Relaxed structures from a DFT study of O2 adsorbed on fluorinated anatase TiO2(101), with 5.2 terminal F and 5.2 bridging F per nm²

They can include metastable forms and reference structures, such as a clean host or a free molecule. Learned potentials proposed many of the starting structures, and made any amorphous part.

A slab (F24O86Ti48, net moment 2 μB), relaxed in r2SCAN+rVV10 with the first 42 atoms held:
158
Lattice="11.3252 0 0 0 10.2475 0 0 0 32" pbc="T T F"
F 3.767 3.546 5.002
F 7.538 3.544 5.002
F 11.314 3.545 5
F 1.879 8.669 5.002
F 5.65 8.667 5.001
F 9.429 8.669 5.001
F 3.764 1.224 6.089
F 7.542 1.224 6.09
F 11.317 1.224 6.089
F 1.877 6.347 6.089
F 5.652 6.347 6.089
F 9.429 6.348 6.089
Ti 3.766 3.128 6.697
Ti 7.542 3.128 6.697
Ti 11.317 3.127 6.695
Ti 1.878 8.25 6.697
Ti 5.652 8.25 6.696
Ti 9.428 8.251 6.696
O 1.878 3.411 6.979
O 5.653 3.412 6.982
O 9.428 3.411 6.98
O 3.765 8.535 6.982
O 7.541 8.535 6.98
O 11.316 8.536 6.98
O 3.765 4.921 7.495
O 7.541 4.921 7.494
O 11.316 4.92 7.494
O 1.878 10.044 7.495
O 5.653 10.044 7.493
O 9.428 10.045 7.494
Ti 3.766 0.142 7.724
Ti 7.541 0.141 7.724
Ti 11.317 0.142 7.724
Ti 1.879 5.265 7.725
Ti 5.654 5.265 7.725
Ti 9.43 5.266 7.725
O 3.767 1.957 8.402
O 7.542 1.957 8.403
O 11.316 1.958 8.403
O 1.879 7.081 8.402
O 5.655 7.081 8.403
O 9.43 7.081 8.403
O 1.878 4.925 9.567
O 5.653 4.925 9.568
O 9.429 4.925 9.568
O 3.766 10.049 9.567
O 7.54 10.048 9.568
O 11.316 10.049 9.567
Ti 3.766 1.676 10.264
Ti 7.542 1.676 10.264
Ti 11.316 1.676 10.264
Ti 1.879 6.8 10.265
Ti 5.654 6.8 10.265
Ti 9.429 6.8 10.265
O 1.879 2.019 10.468
O 5.654 2.019 10.469
O 9.429 2.019 10.469
O 3.766 7.143 10.468
O 7.542 7.143 10.468
O 11.316 7.143 10.468
O 3.766 3.509 11.024
O 7.541 3.509 11.024
O 11.316 3.509 11.024
O 1.879 8.633 11.024
O 5.654 8.632 11.025
O 9.429 8.633 11.025
Ti 1.879 3.854 11.221
Ti 5.654 3.854 11.221
Ti 9.429 3.854 11.222
Ti 3.767 8.979 11.222
Ti 7.542 8.978 11.221
Ti 11.316 8.979 11.222
O 3.766 0.589 11.907
O 7.541 0.588 11.907
O 11.317 0.589 11.907
O 1.879 5.712 11.906
O 5.654 5.713 11.907
O 9.429 5.713 11.907
O 1.879 3.555 13.094
O 5.653 3.555 13.094
O 9.429 3.555 13.095
O 3.766 8.679 13.095
O 7.542 8.678 13.095
O 11.316 8.678 13.095
Ti 3.766 0.286 13.775
Ti 7.542 0.286 13.774
Ti 11.316 0.286 13.775
Ti 1.879 5.41 13.774
Ti 5.654 5.41 13.774
Ti 9.429 5.409 13.775
O 1.879 0.634 13.977
O 5.654 0.633 13.977
O 9.429 0.633 13.977
O 3.767 5.757 13.977
O 7.541 5.758 13.977
O 11.316 5.758 13.977
O 3.767 2.121 14.538
O 7.542 2.122 14.534
O 11.316 2.121 14.538
O 1.879 7.245 14.538
O 5.654 7.245 14.538
O 9.429 7.245 14.539
Ti 1.879 2.459 14.747
Ti 5.654 2.458 14.748
Ti 9.428 2.458 14.75
Ti 3.767 7.582 14.749
Ti 7.541 7.583 14.748
Ti 11.316 7.583 14.749
O 1.878 4.347 15.428
O 5.656 4.346 15.429
O 9.426 4.346 15.431
O 3.767 9.469 15.43
O 7.541 9.47 15.432
O 11.316 9.47 15.43
O 1.879 2.191 16.608
O 5.659 2.189 16.608
O 9.424 2.188 16.608
O 3.766 7.313 16.609
O 7.542 7.314 16.611
O 11.316 7.313 16.609
Ti 1.879 4.034 17.26
Ti 5.654 4.033 17.26
Ti 9.429 4.032 17.262
Ti 3.766 9.157 17.262
Ti 7.542 9.155 17.262
Ti 11.316 9.157 17.261
O 3.765 4.368 17.506
O 7.541 4.358 17.523
O 11.317 4.368 17.507
O 1.879 9.487 17.513
O 5.654 9.489 17.514
O 9.428 9.489 17.513
O 3.765 0.754 18.026
O 7.542 0.755 18.039
O 11.317 0.754 18.027
O 1.878 5.879 18.034
O 5.655 5.877 18.03
O 9.427 5.877 18.03
Ti 1.878 1.034 18.325
Ti 5.654 1.033 18.327
Ti 9.428 1.033 18.331
Ti 3.767 6.157 18.326
Ti 7.542 6.156 18.33
Ti 11.317 6.158 18.326
F 1.878 2.939 18.906
F 5.626 2.938 18.903
F 9.455 2.935 18.905
F 3.768 8.06 18.908
F 7.541 8.06 18.91
F 11.316 8.061 18.908
F 1.88 0.613 20.018
F 5.644 0.614 20.022
F 9.439 0.605 20.022
F 3.77 5.73 20.019
F 7.541 5.736 20.025
F 11.313 5.733 20.019
O 7.556 2.817 21.122
O 6.587 3.226 21.711

A slab (F24O86Ti48, net moment 2 μB), relaxed in r2SCAN+rVV10 with the first 42 atoms held:
158
Lattice="11.3252 0 0 0 10.2475 0 0 0 32" pbc="T T F"
F 3.767 3.546 5.002
F 7.538 3.544 5.002
F 11.314 3.545 5
F 1.879 8.669 5.002
F 5.65 8.667 5.001
F 9.429 8.669 5.001
F 3.764 1.224 6.089
F 7.542 1.224 6.09
F 11.317 1.224 6.089
F 1.877 6.347 6.089
F 5.652 6.347 6.089
F 9.429 6.348 6.089
Ti 3.766 3.128 6.697
Ti 7.542 3.128 6.697
Ti 11.317 3.127 6.695
Ti 1.878 8.25 6.697
Ti 5.652 8.25 6.696
Ti 9.428 8.251 6.696
O 1.878 3.411 6.979
O 5.653 3.412 6.982
O 9.428 3.411 6.98
O 3.765 8.535 6.982
O 7.541 8.535 6.98
O 11.316 8.536 6.98
O 3.765 4.921 7.495
O 7.541 4.921 7.494
O 11.316 4.92 7.494
O 1.878 10.044 7.495
O 5.653 10.044 7.493
O 9.428 10.045 7.494
Ti 3.766 0.142 7.724
Ti 7.541 0.141 7.724
Ti 11.317 0.142 7.724
Ti 1.879 5.265 7.725
Ti 5.654 5.265 7.725
Ti 9.43 5.266 7.725
O 3.767 1.957 8.402
O 7.542 1.957 8.403
O 11.316 1.958 8.403
O 1.879 7.081 8.402
O 5.655 7.081 8.403
O 9.43 7.081 8.403
O 1.878 4.925 9.568
O 5.653 4.925 9.568
O 9.429 4.925 9.567
O 3.766 10.049 9.567
O 7.54 10.048 9.567
O 11.316 10.049 9.567
Ti 3.766 1.676 10.265
Ti 7.542 1.676 10.264
Ti 11.316 1.676 10.264
Ti 1.879 6.8 10.265
Ti 5.654 6.8 10.265
Ti 9.429 6.8 10.265
O 1.879 2.019 10.468
O 5.654 2.019 10.468
O 9.429 2.019 10.469
O 3.766 7.143 10.468
O 7.542 7.143 10.468
O 11.316 7.143 10.468
O 3.766 3.509 11.024
O 7.541 3.509 11.024
O 11.316 3.509 11.025
O 1.879 8.633 11.025
O 5.654 8.633 11.025
O 9.429 8.633 11.025
Ti 1.879 3.855 11.222
Ti 5.654 3.854 11.221
Ti 9.429 3.854 11.222
Ti 3.767 8.979 11.222
Ti 7.542 8.979 11.221
Ti 11.317 8.979 11.222
O 3.766 0.589 11.907
O 7.541 0.589 11.907
O 11.317 0.588 11.907
O 1.879 5.713 11.907
O 5.654 5.712 11.907
O 9.429 5.713 11.907
O 1.879 3.556 13.095
O 5.654 3.555 13.094
O 9.428 3.555 13.094
O 3.766 8.679 13.095
O 7.541 8.679 13.095
O 11.316 8.678 13.095
Ti 3.766 0.286 13.775
Ti 7.541 0.286 13.775
Ti 11.316 0.286 13.775
Ti 1.878 5.41 13.774
Ti 5.653 5.41 13.774
Ti 9.429 5.411 13.774
O 1.879 0.633 13.978
O 5.654 0.634 13.977
O 9.429 0.633 13.977
O 3.766 5.758 13.977
O 7.542 5.758 13.977
O 11.316 5.759 13.977
O 3.766 2.122 14.538
O 7.542 2.122 14.538
O 11.316 2.122 14.534
O 1.878 7.245 14.539
O 5.654 7.245 14.538
O 9.429 7.245 14.539
Ti 1.878 2.459 14.749
Ti 5.654 2.459 14.748
Ti 9.429 2.458 14.748
Ti 3.766 7.583 14.749
Ti 7.541 7.583 14.748
Ti 11.316 7.583 14.75
O 1.876 4.347 15.43
O 5.653 4.347 15.428
O 9.431 4.346 15.429
O 3.767 9.47 15.43
O 7.541 9.47 15.43
O 11.316 9.47 15.431
O 1.874 2.189 16.608
O 5.654 2.191 16.609
O 9.434 2.189 16.608
O 3.766 7.314 16.609
O 7.541 7.314 16.609
O 11.316 7.314 16.611
Ti 1.878 4.032 17.261
Ti 5.653 4.034 17.26
Ti 9.428 4.033 17.26
Ti 3.765 9.158 17.262
Ti 7.54 9.157 17.261
Ti 11.316 9.157 17.263
O 3.767 4.369 17.507
O 7.54 4.369 17.506
O 11.316 4.357 17.524
O 1.878 9.489 17.513
O 5.654 9.488 17.514
O 9.429 9.489 17.514
O 3.767 0.754 18.029
O 7.541 0.755 18.029
O 11.316 0.755 18.037
O 1.877 5.878 18.031
O 5.654 5.879 18.035
O 9.43 5.878 18.028
Ti 1.878 1.034 18.331
Ti 5.653 1.035 18.326
Ti 9.427 1.034 18.327
Ti 3.765 6.158 18.327
Ti 7.541 6.158 18.327
Ti 11.316 6.156 18.329
F 1.907 2.936 18.906
F 5.653 2.94 18.906
F 9.399 2.938 18.904
F 3.765 8.061 18.908
F 7.542 8.06 18.909
F 11.317 8.061 18.909
F 1.884 0.605 20.022
F 5.654 0.614 20.02
F 9.425 0.614 20.022
F 3.762 5.732 20.019
F 7.548 5.729 20.019
F 11.312 5.74 20.025
O 0.008 2.843 21.119
O 10.364 3.226 21.726

A slab (F24O86Ti48, net moment 2 μB), relaxed in r2SCAN+rVV10 with the first 42 atoms held:
158
Lattice="11.3252 0 0 0 10.2475 0 0 0 32" pbc="T T F"
F 7.54 3.54 5
F 11.31 3.54 5
F 3.77 3.55 5
F 1.88 8.67 5
F 5.65 8.67 5
F 9.43 8.67 5
F 3.76 1.22 6.09
F 7.54 1.22 6.09
F 11.32 1.22 6.09
F 1.88 6.35 6.09
F 5.65 6.35 6.09
F 9.43 6.35 6.09
Ti 3.77 3.13 6.7
Ti 7.54 3.13 6.7
Ti 11.32 3.13 6.7
Ti 1.88 8.25 6.7
Ti 5.65 8.25 6.7
Ti 9.43 8.25 6.7
O 1.88 3.41 6.98
O 5.65 3.41 6.98
O 9.43 3.41 6.98
O 3.76 8.54 6.98
O 7.54 8.54 6.98
O 11.32 8.54 6.98
O 3.76 4.92 7.5
O 7.54 4.92 7.49
O 11.32 4.92 7.49
O 1.88 10.04 7.5
O 5.65 10.04 7.49
O 9.43 10.04 7.49
Ti 3.77 0.14 7.72
Ti 7.54 0.14 7.72
Ti 11.32 0.14 7.72
Ti 1.88 5.26 7.72
Ti 5.65 5.26 7.72
Ti 9.43 5.27 7.72
O 3.77 1.96 8.4
O 7.54 1.96 8.4
O 11.32 1.96 8.4
O 1.88 7.08 8.4
O 5.66 7.08 8.4
O 9.43 7.08 8.4
O 1.877 4.924 9.565
O 5.653 4.923 9.562
O 9.43 4.926 9.563
O 7.54 10.05 9.564
O 3.77 10.05 9.566
O 11.315 10.051 9.566
Ti 3.767 1.676 10.261
Ti 7.542 1.677 10.261
Ti 11.318 1.677 10.26
Ti 1.88 6.799 10.26
Ti 5.655 6.799 10.262
Ti 9.43 6.799 10.266
O 1.88 2.019 10.465
O 5.655 2.019 10.467
O 9.43 2.02 10.465
O 3.768 7.143 10.464
O 7.543 7.143 10.465
O 11.317 7.144 10.465
O 3.767 3.51 11.022
O 7.542 3.51 11.02
O 11.317 3.509 11.023
O 1.88 8.633 11.021
O 5.655 8.632 11.022
O 9.43 8.633 11.022
Ti 1.88 3.855 11.219
Ti 5.655 3.854 11.219
Ti 9.431 3.854 11.217
Ti 3.767 8.979 11.218
Ti 7.542 8.979 11.217
Ti 11.318 8.98 11.218
O 3.766 0.589 11.905
O 7.543 0.589 11.903
O 11.318 0.59 11.905
O 1.88 5.712 11.904
O 5.655 5.712 11.903
O 9.43 5.713 11.904
O 1.88 3.555 13.092
O 5.655 3.555 13.091
O 9.429 3.555 13.091
O 3.768 8.679 13.091
O 7.542 8.679 13.091
O 11.317 8.68 13.091
Ti 3.767 0.286 13.771
Ti 7.542 0.287 13.771
Ti 11.318 0.286 13.771
Ti 1.88 5.409 13.771
Ti 5.655 5.41 13.772
Ti 9.43 5.409 13.773
O 1.88 0.634 13.975
O 5.654 0.634 13.974
O 9.43 0.634 13.974
O 3.768 5.757 13.974
O 7.542 5.758 13.973
O 11.317 5.757 13.974
O 3.767 2.122 14.535
O 7.542 2.121 14.534
O 11.318 2.122 14.535
O 1.88 7.245 14.531
O 5.654 7.245 14.535
O 9.43 7.245 14.535
Ti 1.88 2.46 14.747
Ti 5.654 2.459 14.746
Ti 9.43 2.459 14.745
Ti 3.767 7.582 14.745
Ti 7.543 7.583 14.744
Ti 11.319 7.582 14.745
O 1.88 4.347 15.429
O 5.655 4.346 15.426
O 9.43 4.346 15.426
O 3.766 9.469 15.427
O 7.542 9.47 15.425
O 11.319 9.47 15.427
O 1.88 2.19 16.608
O 5.655 2.19 16.606
O 9.43 2.19 16.606
O 3.761 7.312 16.605
O 7.542 7.315 16.605
O 11.324 7.312 16.605
Ti 1.88 4.032 17.26
Ti 5.655 4.034 17.258
Ti 9.43 4.033 17.259
Ti 3.767 9.155 17.258
Ti 7.543 9.158 17.256
Ti 11.317 9.155 17.257
O 3.767 4.366 17.509
O 7.543 4.364 17.51
O 11.318 4.366 17.509
O 1.88 9.481 17.519
O 5.656 9.491 17.504
O 9.43 9.491 17.504
O 3.766 0.753 18.027
O 7.542 0.755 18.028
O 11.319 0.753 18.027
O 1.88 5.878 18.041
O 5.656 5.878 18.023
O 9.429 5.878 18.023
Ti 1.88 1.031 18.327
Ti 5.654 1.034 18.322
Ti 9.431 1.034 18.322
Ti 3.768 6.157 18.327
Ti 7.543 6.159 18.321
Ti 11.317 6.157 18.327
F 1.88 2.936 18.907
F 5.653 2.938 18.904
F 9.432 2.938 18.904
F 3.793 8.059 18.903
F 7.543 8.063 18.903
F 11.291 8.059 18.903
F 1.88 0.611 20.021
F 5.653 0.61 20.015
F 9.431 0.609 20.015
F 3.784 5.726 20.019
F 7.542 5.738 20.015
F 11.302 5.725 20.019
O 1.879 7.839 21.114
O 1.883 7.123 22.083
